Relaxed structures: P-4m2 InGaAs2(001) [zincblende (100)] on P-4m2 Ga2AsP(100) [zincblende (110)]

4 cells of InGaAs2(001) on 3 of Ga2AsP(100), with [1-10] along [001]; the film is strained by +0.5% and −4.8% in the plane and +2.3% along its normal. The learned potential PET-MAD placed the film on the substrate, for up to three pairs of terminations. DFT then relaxed up to 6 Å on each side of the interface, with the rest of the substrate held and the rest of the film rigid, and the same atoms of each slab alone.

The interface (50 As, 52 Ga, 16 In and 18 P atoms), relaxed in r2SCAN+rVV10:
136
Lattice="0 5.5611 0 -11.7367 0 0 0 0 60.48" pbc="T T F"
As -7.824 0.17 7.321
As -3.912 0.17 7.321
As 0 0.17 7.321
Ga -9.781 4.547 8.057
Ga -5.869 4.547 8.057
Ga -1.956 4.547 8.057
Ga -11.73 1.435 9.443
Ga -7.818 1.435 9.443
Ga -3.906 1.435 9.443
P -9.775 2.784 9.59
P -5.863 2.784 9.59
P -1.951 2.784 9.59
As -11.733 0.038 11.483
As -7.821 0.038 11.483
As -3.908 0.038 11.483
Ga -9.776 4.15 11.541
Ga -5.864 4.15 11.541
Ga -1.952 4.15 11.541
Ga -7.824 1.439 13.468
Ga -3.912 1.439 13.468
Ga 0 1.439 13.468
P -9.781 2.781 13.468
P -5.868 2.781 13.468
P -1.956 2.781 13.468
As -7.824 0 15.424
As -3.912 0 15.424
As 0 0 15.424
Ga -9.781 4.122 15.424
Ga -5.868 4.122 15.424
Ga -1.956 4.122 15.424
Ga -7.824 1.439 17.38
Ga -3.912 1.439 17.38
Ga 0 1.439 17.38
P -9.781 2.781 17.38
P -5.868 2.781 17.38
P -1.956 2.781 17.38
As -7.824 0 19.336
As -3.912 0 19.336
As 0 0 19.336
Ga -9.781 4.122 19.336
Ga -5.868 4.122 19.336
Ga -1.956 4.122 19.336
Ga -7.824 1.439 21.293
Ga -3.912 1.439 21.293
Ga 0 1.439 21.293
P -9.781 2.781 21.293
P -5.868 2.781 21.293
P -1.956 2.781 21.293
As -7.824 0 23.249
As -3.912 0 23.249
As 0 0 23.249
Ga -9.781 4.122 23.249
Ga -5.868 4.122 23.249
Ga -1.956 4.122 23.249
Ga -7.814 1.5 25.124
Ga -3.914 1.429 25.242
P -9.816 2.763 25.159
P -5.846 2.788 25.233
P -1.946 2.784 25.197
Ga -0.008 1.385 25.298
As -7.844 5.535 26.945
Ga -9.834 4.149 27.05
Ga -1.894 4.213 27.084
Ga -5.929 4.103 27.222
As -3.95 5.535 27.245
As -11.701 0.126 27.437
Ga -7.905 1.157 29.019
P -2.016 2.787 28.954
P -9.518 2.942 29.037
Ga -3.958 1.455 29.187
P -6.016 2.604 29.214
Ga -11.531 1.903 29.687
Ga -8.538 4.732 30.34
Ga -2.151 4.219 30.762
As -3.667 0.36 31.41
As -6.756 3.366 31.352
As -10.1 0.466 31.609
As -0.486 3.036 31.893
In -8.224 1.72 32.922
In -5.223 4.58 33.119
In -2.291 1.73 33.197
In -11.004 4.597 33.523
As -6.736 0.421 34.731
As -3.774 3.171 34.787
As -0.891 0.41 34.927
As -9.484 3.057 34.865
Ga -11.095 1.77 36.221
Ga -5.227 1.77 36.221
Ga -8.161 4.55 36.221
Ga -2.293 4.55 36.221
As -9.628 0.38 37.615
As -3.76 0.38 37.615
As -6.694 3.16 37.615
As -0.826 3.16 37.615
In -8.161 1.77 39.253
In -2.293 1.77 39.253
In -11.095 4.55 39.253
In -5.227 4.55 39.253
As -6.694 0.38 40.891
As -0.826 0.38 40.891
As -9.628 3.16 40.891
As -3.76 3.16 40.891
Ga -11.095 1.77 42.285
Ga -5.227 1.77 42.285
Ga -8.161 4.55 42.285
Ga -2.293 4.55 42.285
As -9.628 0.38 43.679
As -3.76 0.38 43.679
As -6.694 3.16 43.679
As -0.826 3.16 43.679
In -8.161 1.77 45.316
In -2.293 1.77 45.316
In -11.095 4.55 45.316
In -5.227 4.55 45.316
As -6.694 0.38 46.955
As -0.826 0.38 46.955
As -9.628 3.16 46.955
As -3.76 3.16 46.955
Ga -11.095 1.77 48.348
Ga -5.227 1.77 48.348
Ga -8.161 4.55 48.348
Ga -2.293 4.55 48.348
As -9.62 0.389 49.73
As -3.752 0.389 49.73
As -6.701 3.151 49.731
As -0.833 3.151 49.731
In -8.163 1.773 51.408
In -2.295 1.773 51.408
In -11.098 4.555 51.365
In -5.23 4.555 51.365
As -6.874 0.175 53.108
As -1.006 0.175 53.108
As -9.451 3.372 53.108
As -3.583 3.372 53.108
Ga -11.095 1.771 53.16
Ga -5.226 1.771 53.16

The strained slab of P-4m2 InGaAs2(001) [zincblende (100)] alone (32 As, 16 Ga and 16 In atoms), relaxed in r2SCAN+rVV10:
64
Lattice="0 5.5611 0 -11.7367 0 0 0 0 35.84" pbc="T T F"
Ga -8.176 4.588 7.025
Ga -2.308 4.588 7.026
As -9.819 0.619 7.095
As -3.951 0.618 7.095
As -6.533 2.998 7.095
As -0.664 2.997 7.095
In -8.176 1.808 8.844
In -2.308 1.808 8.845
In -11.109 4.589 8.806
In -5.242 4.588 8.807
As -6.7 0.412 10.468
As -0.831 0.411 10.468
As -9.649 3.207 10.468
As -3.781 3.207 10.468
Ga -11.107 1.808 11.854
Ga -5.239 1.808 11.854
Ga -8.173 4.589 11.854
Ga -2.305 4.589 11.854
As -9.64 0.418 13.248
As -3.772 0.418 13.248
As -6.706 3.198 13.248
As -0.838 3.198 13.248
In -8.173 1.808 14.886
In -2.305 1.808 14.886
In -11.107 4.589 14.886
In -5.239 4.589 14.886
As -6.706 0.418 16.524
As -0.838 0.418 16.524
As -9.64 3.198 16.524
As -3.772 3.198 16.524
Ga -11.107 1.808 17.918
Ga -5.239 1.808 17.918
Ga -8.173 4.589 17.918
Ga -2.305 4.589 17.918
As -9.64 0.418 19.312
As -3.772 0.418 19.312
As -6.706 3.198 19.312
As -0.838 3.198 19.312
In -8.173 1.808 20.95
In -2.305 1.808 20.95
In -11.107 4.589 20.95
In -5.239 4.589 20.95
As -6.706 0.418 22.588
As -0.838 0.418 22.588
As -9.64 3.198 22.588
As -3.772 3.198 22.588
Ga -11.107 1.808 23.982
Ga -5.239 1.808 23.982
Ga -8.173 4.589 23.982
Ga -2.305 4.589 23.982
As -9.632 0.427 25.363
As -3.764 0.427 25.363
As -6.713 3.189 25.364
As -0.845 3.189 25.364
In -8.175 1.811 27.041
In -2.307 1.811 27.041
In -11.111 4.593 26.998
In -5.242 4.593 26.998
As -6.886 0.213 28.741
As -1.018 0.213 28.741
As -9.463 3.41 28.741
As -3.595 3.41 28.741
Ga -11.107 1.809 28.793
Ga -5.238 1.809 28.793

The strained slab of P-4m2 InGaAs2(001) [zincblende (100)] alone (32 As, 16 Ga and 16 In atoms), relaxed in r2SCAN+rVV10:
64
Lattice="0 5.5611 0 -11.7367 0 0 0 0 35.84" pbc="T T F"
In -9.524 4.734 6.969
In -3.656 4.733 6.966
As -11.275 0.881 7.333
As -5.407 0.881 7.33
As -7.77 3.027 7.332
As -1.903 3.025 7.33
Ga -9.522 1.954 8.826
Ga -3.654 1.953 8.825
Ga -6.588 4.735 8.79
Ga -0.721 4.733 8.79
As -8.058 0.547 10.223
As -2.19 0.547 10.223
As -10.987 3.36 10.223
As -5.119 3.36 10.223
In -6.589 1.955 11.854
In -0.721 1.955 11.854
In -9.523 4.735 11.854
In -3.655 4.735 11.854
As -10.99 0.565 13.492
As -5.122 0.565 13.492
As -8.056 3.345 13.492
As -2.188 3.345 13.492
Ga -9.523 1.955 14.886
Ga -3.655 1.955 14.886
Ga -6.589 4.735 14.886
Ga -0.721 4.735 14.886
As -8.056 0.565 16.279
As -2.188 0.565 16.279
As -10.99 3.345 16.279
As -5.122 3.345 16.279
In -6.589 1.955 17.917
In -0.721 1.955 17.917
In -9.523 4.735 17.917
In -3.655 4.735 17.917
As -10.99 0.565 19.555
As -5.122 0.565 19.555
As -8.056 3.345 19.555
As -2.188 3.345 19.555
Ga -9.523 1.955 20.949
Ga -3.655 1.955 20.949
Ga -6.589 4.735 20.949
Ga -0.721 4.735 20.949
As -8.056 0.565 22.343
As -2.188 0.565 22.343
As -10.99 3.345 22.343
As -5.122 3.345 22.343
In -6.589 1.955 23.981
In -0.721 1.955 23.981
In -9.523 4.735 23.981
In -3.655 4.735 23.981
As -10.993 0.584 25.61
As -5.125 0.584 25.61
As -8.049 3.328 25.611
As -2.181 3.328 25.611
Ga -9.521 1.955 27.05
Ga -3.653 1.955 27.05
Ga -6.588 4.739 27.019
Ga -0.72 4.739 27.019
As -8.348 0.247 28.505
As -2.48 0.247 28.505
As -10.689 3.671 28.506
As -4.821 3.671 28.506
In -6.584 1.96 28.811
In -0.716 1.96 28.811

The interface (50 As, 52 Ga, 16 In and 18 P atoms), relaxed in r2SCAN+rVV10:
136
Lattice="0 5.5611 0 -11.7367 0 0 0 0 60.48" pbc="T T F"
P -9.78 2.947 7.302
P -5.868 2.947 7.302
P -1.956 2.947 7.302
Ga -7.826 1.808 7.843
Ga -3.914 1.808 7.843
Ga -0.001 1.808 7.843
Ga -9.775 4.116 9.37
Ga -5.863 4.116 9.37
Ga -1.951 4.116 9.37
As -11.732 5.553 9.413
As -7.82 5.553 9.413
As -3.907 5.553 9.413
Ga -11.735 1.444 11.384
Ga -7.823 1.444 11.384
Ga -3.91 1.444 11.384
P -9.779 2.796 11.37
P -5.867 2.796 11.37
P -1.955 2.796 11.37
As -7.824 0 13.331
As -3.912 0 13.331
As 0 0 13.331
Ga -9.781 4.122 13.331
Ga -5.868 4.122 13.331
Ga -1.956 4.122 13.331
Ga -7.824 1.439 15.287
Ga -3.912 1.439 15.287
Ga 0 1.439 15.287
P -9.781 2.781 15.287
P -5.868 2.781 15.287
P -1.956 2.781 15.287
As -7.824 0 17.244
As -3.912 0 17.244
As 0 0 17.244
Ga -9.781 4.122 17.244
Ga -5.868 4.122 17.244
Ga -1.956 4.122 17.244
Ga -7.824 1.439 19.2
Ga -3.912 1.439 19.2
Ga 0 1.439 19.2
P -9.781 2.781 19.2
P -5.868 2.781 19.2
P -1.956 2.781 19.2
As -7.824 0 21.156
As -3.912 0 21.156
As 0 0 21.156
Ga -9.781 4.122 21.156
Ga -5.868 4.122 21.156
Ga -1.956 4.122 21.156
Ga -7.824 1.439 23.112
Ga -3.912 1.439 23.112
Ga 0 1.439 23.112
P -9.781 2.781 23.112
P -5.868 2.781 23.112
P -1.956 2.781 23.112
Ga -9.776 4.186 24.984
As -0.035 5.545 25.037
As -7.796 0.011 25.128
Ga -5.857 4.109 25.105
Ga -1.965 4.065 25.116
As -3.904 5.555 25.064
P -9.822 2.784 26.829
Ga -0.114 1.51 26.909
Ga -3.778 1.502 26.964
Ga -7.876 1.491 27.087
P -5.857 2.747 27.121
P -1.945 2.935 27.177
Ga -9.853 3.954 28.835
As -3.799 5.52 28.916
As -11.475 0.256 28.965
Ga -5.848 4.206 29.002
As -7.93 5.469 29.096
Ga -1.61 4.928 30.154
Ga -10.412 2.073 30.274
Ga -4.198 1.504 30.704
As -5.694 3.228 31.346
As -8.71 0.669 31.363
As -0.248 3.306 31.636
As -2.577 0.51 32.073
In -10.16 4.635 32.95
In -7.191 1.887 33.121
In -4.337 4.556 33.183
In -1.205 2 33.61
As -8.694 3.306 34.749
As -5.743 0.495 34.807
As -11.448 0.391 34.891
As -2.884 3.342 34.957
Ga -10.132 1.89 36.245
Ga -4.263 1.89 36.245
Ga -7.198 4.671 36.245
Ga -1.329 4.671 36.245
As -8.665 0.5 37.638
As -2.796 0.5 37.638
As -11.599 3.28 37.638
As -5.731 3.28 37.638
In -7.198 1.89 39.276
In -1.329 1.89 39.276
In -10.132 4.671 39.276
In -4.263 4.671 39.276
As -11.599 0.5 40.914
As -5.731 0.5 40.914
As -8.665 3.28 40.914
As -2.796 3.28 40.914
Ga -10.132 1.89 42.308
Ga -4.263 1.89 42.308
Ga -7.198 4.671 42.308
Ga -1.329 4.671 42.308
As -8.665 0.5 43.702
As -2.796 0.5 43.702
As -11.599 3.28 43.702
As -5.731 3.28 43.702
In -7.198 1.89 45.34
In -1.329 1.89 45.34
In -10.132 4.671 45.34
In -4.263 4.671 45.34
As -11.599 0.5 46.978
As -5.731 0.5 46.978
As -8.665 3.28 46.978
As -2.796 3.28 46.978
Ga -10.132 1.89 48.372
Ga -4.263 1.89 48.372
Ga -7.198 4.671 48.372
Ga -1.329 4.671 48.372
As -8.672 0.491 49.754
As -2.804 0.491 49.754
As -11.591 3.289 49.754
As -5.722 3.289 49.754
In -7.201 1.895 51.388
In -1.332 1.895 51.388
In -10.134 4.674 51.431
In -4.265 4.674 51.431
As -11.421 0.711 53.132
As -5.553 0.711 53.132
As -8.844 3.076 53.132
As -2.976 3.076 53.132
Ga -7.197 4.672 53.183
Ga -1.329 4.672 53.183
